Relaxed structures from a DFT study of the reaction HCOOH* → HCO* + OH* on Mo(110) precovered with 10.7 F per nm²

They can include metastable forms and reference structures, such as a clean host or a free molecule. Learned potentials proposed many of the starting structures, and made any amorphous part.

A slab (F12Mo64), relaxed in rev-vdW-DF2 with the first 32 atoms held:
76
Lattice="10.9074 0 0 -3.6358 10.2836 0 0 0 22.5" pbc="T T F"
Mo 0 0 6
Mo 2.727 0 6
Mo 5.454 0 6
Mo 8.181 0 6
Mo -0.909 2.571 6
Mo 1.818 2.571 6
Mo 4.545 2.571 6
Mo 7.272 2.571 6
Mo -1.818 5.142 6
Mo 0.909 5.142 6
Mo 3.636 5.142 6
Mo 6.363 5.142 6
Mo -2.727 7.713 6
Mo 0 7.713 6
Mo 2.727 7.713 6
Mo 5.454 7.713 6
Mo 0.909 1.285 8.226
Mo 3.636 1.285 8.226
Mo 6.363 1.285 8.226
Mo 9.089 1.285 8.226
Mo 0 3.856 8.226
Mo 2.727 3.856 8.226
Mo 5.454 3.856 8.226
Mo 8.181 3.856 8.226
Mo -0.909 6.427 8.226
Mo 1.818 6.427 8.226
Mo 4.545 6.427 8.226
Mo 7.272 6.427 8.226
Mo -1.818 8.998 8.226
Mo 0.909 8.998 8.226
Mo 3.636 8.998 8.226
Mo 6.363 8.998 8.226
Mo -0.905 2.587 10.438
Mo 4.549 2.577 10.418
Mo 7.286 2.584 10.442
Mo 3.651 5.134 10.449
Mo 0.004 7.731 10.436
Mo 5.463 7.716 10.419
Mo 8.179 7.697 10.437
Mo 8.19 0.009 10.485
Mo 1.832 2.588 10.457
Mo -1.787 5.128 10.539
Mo 0.924 5.137 10.52
Mo 6.393 5.116 10.474
Mo 2.75 7.728 10.46
Mo -3.62 10.282 10.466
Mo -0.888 10.262 10.497
Mo 1.833 10.282 10.535
Mo 0.79 1.249 12.585
Mo 3.618 1.339 12.618
Mo 6.323 1.298 12.589
Mo 9.05 1.274 12.606
Mo 5.492 3.844 12.612
Mo 4.582 6.341 12.616
Mo -0.919 6.496 12.6
Mo 1.768 6.457 12.611
Mo 7.157 6.514 12.598
Mo 6.476 8.879 12.609
Mo 2.915 3.739 12.691
Mo 3.715 8.813 12.678
Mo -1.689 8.931 12.659
Mo 0.021 3.662 12.764
Mo 8.229 3.69 12.778
Mo 0.992 8.806 12.815
F 7.631 0.42 14.01
F 2.125 0.569 14.041
F 0.341 5.611 14.035
F 8.484 5.733 14.012
F 10.264 0.33 14.086
F 4.907 0.56 14.068
F 3.087 5.713 14.089
F 1.563 3.348 14.243
F 6.734 3.614 14.301
F 2.474 8.549 14.348
F -0.429 8.561 14.349
F 9.612 3.429 14.379
